Relaxed surfaces of Sc3Co2In4 (P-6)

Miller indices refer to the conventional cell with roughly a = 7.8 Å, c = 3.4 Å. A slab's termination, or an adsorbate's site, needn't be the most stable one. Unless it was free, the lattice is the bulk crystal's, which may come from another functional.

A (10-10) slab (4 Co, 8 In and 6 Sc atoms, net moment 1.8 μB), relaxed in r2SCAN with the first 7 atoms held:
18
Lattice="3.3567 0 0 0 7.7005 0 0 0 26.4938" pbc="T T F"
Sc 0 2.584 11.349
In 1.678 0 11.9
In 1.678 4.865 12.375
In 1.678 1.829 14.119
Co 0 3.85 14.123
Sc 0 6.886 14.414
In 1.678 4.857 15.876
In 1.678 5.455 7.273
Co 0 7.422 7.68
Sc 0 3.064 7.892
In 1.678 1.007 9.209
Co 1.678 3.819 9.68
Sc 0 5.943 9.87
Co 1.678 0.014 16.286
Sc 0 2.131 16.625
Sc 0 6.451 17.901
In 1.678 3.995 18.82
In 1.678 1.043 18.971

A (10-10) slab (8 Co, 16 In and 12 Sc atoms, net moment 4.9 μB), relaxed in r2SCAN with the first 12 atoms held:
36
Lattice="3.3567 0 0 0 15.401 0 0 0 28.2376" pbc="T T F"
Sc 0 2.584 13.093
Sc 0 10.285 13.093
In 1.678 0 13.644
In 1.678 7.7 13.644
In 1.678 4.865 14.119
In 1.678 12.565 14.119
In 1.678 1.829 15.863
Co 0 3.85 15.867
In 1.678 9.529 15.863
Co 0 11.551 15.867
Sc 0 6.886 16.158
Sc 0 14.586 16.158
In 1.678 1.167 7.814
In 1.678 5.461 9.007
In 1.678 13.224 8.969
Co 0 15.213 9.266
Co 0 7.416 9.398
Sc 0 3.088 9.584
Sc 0 10.84 9.634
In 1.678 8.717 10.928
In 1.678 0.99 10.976
Co 1.678 11.538 11.445
Co 1.678 3.823 11.458
Sc 0 5.914 11.618
Sc 0 13.641 11.615
In 1.678 4.809 17.659
In 1.678 12.496 17.669
Co 1.678 7.686 18.011
Co 1.678 15.396 18.047
Sc 0 2.111 18.375
Sc 0 9.708 18.432
Sc 0 6.522 19.606
Sc 0 14.117 19.672
In 1.678 11.497 20.525
In 1.678 4.027 20.584
In 1.678 1.034 20.726

A (11-20) slab (6 Co, 12 In and 9 Sc atoms, net moment 3.7 μB), relaxed in r2SCAN with the first 11 atoms held:
27
Lattice="3.3567 0 0 0 13.3376 0 0 0 26.7026" pbc="T T F"
Sc 0 9.152 11.3
In 1.678 6.664 11.552
In 1.678 1.753 12.374
In 1.678 11.589 12.366
Co 0 0 13.381
In 1.678 4.446 13.381
Co 1.678 8.892 13.381
Sc 0 6.96 14.196
Sc 0 10.563 14.647
Sc 0 2.483 15.15
In 1.678 13.333 15.402
Sc 0 2.214 7.882
In 1.678 4.713 8.312
In 1.678 8.256 8.743
In 1.678 11.191 9.268
Co 0 6.396 9.466
Co 1.678 2.174 9.685
Sc 0 0.184 10.422
Sc 0 3.933 10.8
In 1.678 4.858 16.212
In 1.678 8.559 16.259
Co 0 6.698 17.075
Co 1.678 2.235 17.178
In 1.678 11.172 17.558
Sc 0 0.407 17.924
Sc 0 3.679 18.481
In 1.678 6.286 19.044

A (11-21) slab (10 Co, 20 In and 15 Sc atoms, net moment 5.7 μB), relaxed in r2SCAN with the first 14 atoms held:
45
Lattice="8.4003 0 0 -2.1882 8.1103 0 0 0 26.2857" pbc="T T F"
Sc 6.959 2.202 11.143
In 6.883 5.33 11.245
Co 3.353 8.034 11.245
Co 2.683 3.502 12.51
In 1.089 1.414 12.574
Sc 5.184 7.247 13.046
In 5.206 3.922 13.109
In 2.423 6.046 13.114
Sc 4.305 1.058 13.342
Sc -0.1 3.953 13.673
Co 6.883 1.674 13.775
In -0.176 7.081 13.775
Co 4.024 5.253 15.04
In 2.43 3.165 15.104
In 4.642 6.213 7.565
Co 0.251 0.194 7.807
In -0.297 2.755 7.826
In 2.867 0.414 7.854
Sc 2.516 3.793 8.022
Sc -0.513 5.778 8.293
Sc 5.704 0.54 8.646
In 5.542 3.67 8.57
Co 2.098 6.283 8.796
Co 1.284 1.614 9.627
In 5.91 7.724 10.209
In 3.863 2.185 10.529
In 1.053 4.253 10.555
Sc 3.814 5.462 10.554
Sc 0.799 7.418 10.781
Sc 0.312 0.904 15.612
In 6.558 5.688 15.625
In 3.76 7.816 15.601
Sc 5.617 2.831 15.864
Sc 1.312 5.718 16.164
Co -0.19 3.466 16.324
In 3.328 0.725 16.365
Co 5.4 7.079 17.589
In 3.861 4.891 17.842
Sc 1.647 2.777 18.029
In 7.252 1.494 18.203
Sc 6.955 4.559 18.334
In -0.499 7.396 18.334
Co 1.158 5.261 18.482
Sc 2.763 7.529 18.538
In 4.515 2.291 18.988

A (21-30) slab (10 Co, 20 In and 15 Sc atoms, net moment 5.4 μB), relaxed in r2SCAN with the first 18 atoms held:
45
Lattice="3.3567 0 0 0 20.3736 0 0 0 28.2399" pbc="T T F"
Co 1.678 8.732 12.063
In 1.678 1.531 12.423
Sc 0 15.87 12.491
In 1.678 4.366 12.903
Sc 0 10.612 12.99
In 1.678 18.465 13.077
Sc 0 6.988 13.228
In 1.678 13.475 13.209
Co 0 0 13.743
Co 1.678 16.008 14.583
In 1.678 8.807 14.944
Sc 0 2.773 15.012
In 1.678 11.642 15.424
Sc 0 17.889 15.511
In 1.678 5.368 15.598
In 1.678 0.378 15.729
Sc 0 14.265 15.749
Co 0 7.276 16.264
Sc 0 1.312 7.68
In 1.678 3.77 7.807
In 1.678 19.275 8.115
Co 0 5.489 8.832
Co 1.678 1.421 9.605
Sc 0 8.63 10.139
In 1.678 14.464 10.111
In 1.678 17.36 10.238
Sc 0 3.362 10.428
In 1.678 11.08 10.381
In 1.678 6.222 10.689
Sc 0 20.024 10.757
Co 0 12.871 11.254
Co 1.678 2.924 17.048
In 1.678 16.207 17.433
Sc 0 9.902 17.461
Sc 0 4.767 18.065
Sc 0 1.203 18.152
In 1.678 12.488 18.178
In 1.678 7.487 18.267
In 1.678 18.998 18.257
Co 0 14.466 18.462
Co 1.678 10.016 19.547
In 1.678 2.952 19.947
Sc 0 11.54 20.451
Sc 0 8.356 20.636
In 1.678 5.766 20.803

A (12-30) slab (10 Co, 20 In and 15 Sc atoms, net moment 5.3 μB), relaxed in r2SCAN with the first 19 atoms held:
45
Lattice="3.3567 0 0 0 20.3736 0 0 0 28.758" pbc="T T F"
In 1.678 4.296 11.701
Co 1.678 1.455 12.187
In 1.678 7.733 12.37
In 1.678 12.711 12.491
Sc 0 19.778 12.622
Sc 0 15.201 12.714
Co 0 5.821 13.028
Sc 0 2.858 13.746
In 1.678 10.187 13.868
In 1.678 17.393 14.221
Co 1.678 14.553 14.708
In 1.678 0.456 14.891
In 1.678 5.434 15.012
Sc 0 12.501 15.143
Sc 0 7.925 15.235
Co 0 18.918 15.548
Sc 0 15.955 16.267
In 1.678 2.911 16.388
In 1.678 10.117 16.742
In 1.678 6.795 7.492
Sc 0 9.241 7.919
In 1.678 4.109 8.6
In 1.678 11.506 8.95
Co 1.678 8.646 9.75
In 1.678 14.783 9.99
In 1.678 20.062 9.959
Sc 0 6.556 10.144
Sc 0 2.16 10.285
Co 0 12.861 10.437
Sc 0 10.157 11.22
In 1.678 17.449 11.182
Co 1.678 7.29 17.205
In 1.678 13.693 17.422
In 1.678 18.401 17.496
Sc 0 0.579 17.652
Sc 0 5.206 17.721
Co 0 11.737 17.857
Sc 0 8.585 18.647
In 1.678 2.75 19.271
In 1.678 15.919 19.282
Co 1.678 20.313 19.632
In 1.678 6.504 20.005
Sc 0 18.383 20.028
Co 0 4.509 20.243
Sc 0 1.026 21.032
